Relaxed crystal structures

La4Cu3Ge2O6 (P-3m1), relaxed in r2SCAN:
{"group": "P-3m1", "cell": {"a": 4.005, "c": 17.213}, "sites": [["Cu", "1a", 0, 0, 0], ["Cu", "2d", "1/3", "2/3", 0.093], ["Ge", "2d", "1/3", "2/3", 0.9436], ["La", "2d", "1/3", "2/3", 0.7593], ["La", "2d", "1/3", "2/3", 0.4114], ["O", "2d", "1/3", "2/3", 0.21], ["O", "2d", "1/3", "2/3", 0.5519], ["O", "2c", 0, 0, 0.3264]]}

Bi2Cu4Sc3O6 (P-3m1), relaxed in r2SCAN:
{"group": "P-3m1", "cell": {"a": 3.255, "c": 25.125}, "sites": [["Sc", "1a", 0, 0, 0], ["O", "2d", "1/3", "2/3", 0.0398], ["Cu", "2d", "1/3", "2/3", 0.1123], ["O", "2d", "1/3", "2/3", 0.1847], ["Sc", "2d", "1/3", "2/3", 0.7755], ["O", "2c", 0, 0, 0.2646], ["Cu", "2c", 0, 0, 0.3398], ["Bi", "2d", "1/3", "2/3", 0.4207]]}

Y3Bi2Cu4O6 (P-3m1), relaxed in r2SCAN:
{"group": "P-3m1", "cell": {"a": 3.548, "c": 23.665}, "sites": [["Y", "1a", 0, 0, 0], ["O", "2d", "1/3", "2/3", 0.043], ["Cu", "2d", "1/3", "2/3", 0.1194], ["O", "2d", "1/3", "2/3", 0.1958], ["Y", "2d", "1/3", "2/3", 0.7612], ["O", "2c", 0, 0, 0.2821], ["Cu", "2c", 0, 0, 0.3615], ["Bi", "2d", "1/3", "2/3", 0.4363]]}

La4Cu3Ge2O6 (C2/m), relaxed in r2SCAN:
{"group": "C2/m", "cell": {"a": 14.046, "b": 3.91, "c": 18.075, "beta": 104.99}, "sites": [["La", "4i", 0.0251, 0, 0.3999], ["La", "4i", 0.2995, 0, 0.4283], ["La", "4i", 0.3496, 0, 0.2294], ["La", "4i", 0.3739, 0, 0.744], ["Cu", "4i", 0.0355, 0, 0.8724], ["Cu", "4i", 0.1064, 0, 0.0149], ["Cu", "4i", 0.284, 0, 0.9129], ["Ge", "4i", 0.3176, 0, 0.0494], ["Ge", "4i", 0.4711, 0, 0.9282], ["O", "4i", 0.0093, 0, 0.7559], ["O", "4i", 0.1064, 0, 0.5313], ["O", "4i", 0.2172, 0, 0.2983], ["O", "4i", 0.2434, 0, 0.8018], ["O", "4i", 0.3392, 0, 0.5884], ["O", "4i", 0.43, 0, 0.3611]]}

Ba2Ca2Cu3O8 (I4/mmm), relaxed in r2SCAN:
{"group": "I4/mmm", "cell": {"a": 3.872, "c": 26.476}, "sites": [["Cu", "2a", 0, 0, 0], ["Cu", "4e", 0, 0, 0.1274], ["Ca", "4e", 0, 0, 0.4387], ["Ba", "4e", 0, 0, 0.3061], ["O", "4c", 0, 0.5, 0], ["O", "8g", 0, 0.5, 0.1169], ["O", "4e", 0, 0, 0.2026]]}

Cu3Be5Fe2O5 (P3m1), relaxed in r2SCAN:
{"group": "P3m1", "cell": {"a": 2.64, "c": 21.869}, "sites": [["O", "1a", 0, 0, 0], ["Be", "1b", "1/3", "2/3", 0.0236], ["O", "1b", "1/3", "2/3", 0.0999], ["Be", "1a", 0, 0, 0.1244], ["O", "1a", 0, 0, 0.2005], ["Be", "1b", "1/3", "2/3", 0.225], ["O", "1b", "1/3", "2/3", 0.301], ["Be", "1a", 0, 0, 0.3255], ["O", "1a", 0, 0, 0.4018], ["Be", "1b", "1/3", "2/3", 0.4273], ["Fe", "1c", "2/3", "1/3", 0.5364], ["Cu", "1a", 0, 0, 0.6309], ["Cu", "1b", "1/3", "2/3", 0.7225], ["Cu", "1c", "2/3", "1/3", 0.8146], ["Fe", "1a", 0, 0, 0.909]]}

Cu5Be10Co3Ga2O10 (P3m1), relaxed in r2SCAN:
{"group": "P3m1", "cell": {"a": 2.665, "c": 42.717}, "sites": [["O", "1a", 0, 0, 0], ["Be", "1b", "1/3", "2/3", 0.0117], ["O", "1b", "1/3", "2/3", 0.0509], ["Be", "1a", 0, 0, 0.0632], ["O", "1a", 0, 0, 0.1022], ["Be", "1b", "1/3", "2/3", 0.1145], ["O", "1b", "1/3", "2/3", 0.1536], ["Be", "1a", 0, 0, 0.1658], ["O", "1a", 0, 0, 0.2049], ["Be", "1b", "1/3", "2/3", 0.2171], ["O", "1b", "1/3", "2/3", 0.2562], ["Be", "1a", 0, 0, 0.2684], ["O", "1a", 0, 0, 0.3075], ["Be", "1b", "1/3", "2/3", 0.3197], ["O", "1b", "1/3", "2/3", 0.3588], ["Be", "1a", 0, 0, 0.371], ["O", "1a", 0, 0, 0.4101], ["Be", "1b", "1/3", "2/3", 0.4223], ["O", "1b", "1/3", "2/3", 0.4616], ["Be", "1a", 0, 0, 0.4744], ["Cu", "1b", "1/3", "2/3", 0.5249], ["Cu", "1a", 0, 0, 0.5716], ["Cu", "1c", "2/3", "1/3", 0.618], ["Cu", "1b", "1/3", "2/3", 0.6646], ["Cu", "1a", 0, 0, 0.711], ["Ga", "1c", "2/3", "1/3", 0.7597], ["Ga", "1c", "2/3", "1/3", 0.8201], ["Co", "1a", 0, 0, 0.8667], ["Co", "1b", "1/3", "2/3", 0.9109], ["Co", "1a", 0, 0, 0.9536]]}
